Relaxed structures: I4/mmm Ca4Sb2O(001) on Fm-3m RbCl(100)

1 cell of Ca4Sb2O(001) on 1 of RbCl(100), with [100] along [011]; the film is strained by −1.0% and −1.0% in the plane and +0.7% along its normal. The learned potential PET-MAD placed the film on the substrate, for up to three pairs of terminations. DFT then relaxed up to 6 Å on each side of the interface, with the rest of the substrate held and the rest of the film rigid, and the same atoms of each slab alone.

The interface (12 Ca, 6 Cl, 3 O, 6 Rb and 6 Sb atoms), relaxed in r2SCAN+rVV10:
33
Lattice="4.634 0 0 0 4.634 0 0 0 56" pbc="T T F"
Cl 4.629 0.005 7.48
Rb 2.314 2.321 7.483
Rb 0.008 0.008 10.74
Cl 2.32 2.325 10.73
Cl 0 0 14.025
Rb 2.317 2.317 14.025
Rb 0 0 17.302
Cl 2.317 2.317 17.302
Cl 4.627 0.001 20.566
Rb 2.309 2.317 20.614
Rb 4.609 4.619 23.82
Cl 2.291 2.301 24.016
Ca 2.286 2.298 26.925
Sb 4.603 4.615 27.333
O 2.286 2.297 29.561
Ca 4.603 2.297 29.597
Ca 2.285 4.614 29.597
Sb 4.602 4.614 31.889
Ca 2.285 2.297 32.323
Ca 4.602 4.614 35.073
Sb 2.285 2.297 35.508
Ca 4.603 2.297 37.788
Ca 2.285 4.614 37.79
O 4.602 4.614 37.789
Sb 2.285 2.297 40.07
Ca 4.602 4.614 40.504
Ca 2.285 2.297 43.254
Sb 4.602 4.614 43.689
O 2.284 2.297 46.028
Ca 4.601 2.296 45.97
Ca 2.283 4.612 45.968
Sb 4.601 4.615 48.272
Ca 2.284 2.297 48.517

The strained slab of I4/mmm Ca4Sb2O(001) alone (12 Ca, 3 O and 6 Sb atoms), relaxed in r2SCAN+rVV10:
21
Lattice="4.634 0 0 0 4.634 0 0 0 34.56" pbc="T T F"
Ca 2.281 2.297 6.541
Sb 4.596 4.615 6.792
O 2.282 2.296 9.032
Ca 4.599 2.296 9.098
Ca 2.282 4.613 9.098
Sb 4.599 4.614 11.391
Ca 2.282 2.297 11.825
Ca 4.598 4.614 14.575
Sb 2.282 2.297 15.011
Ca 4.599 2.297 17.29
Ca 2.281 4.613 17.292
O 4.598 4.614 17.291
Sb 2.282 2.297 19.572
Ca 4.599 4.614 20.006
Ca 2.281 2.297 22.756
Sb 4.599 4.614 23.192
O 2.28 2.296 25.53
Ca 4.598 2.296 25.472
Ca 2.28 4.612 25.47
Sb 4.597 4.614 27.774
Ca 2.281 2.297 28.019
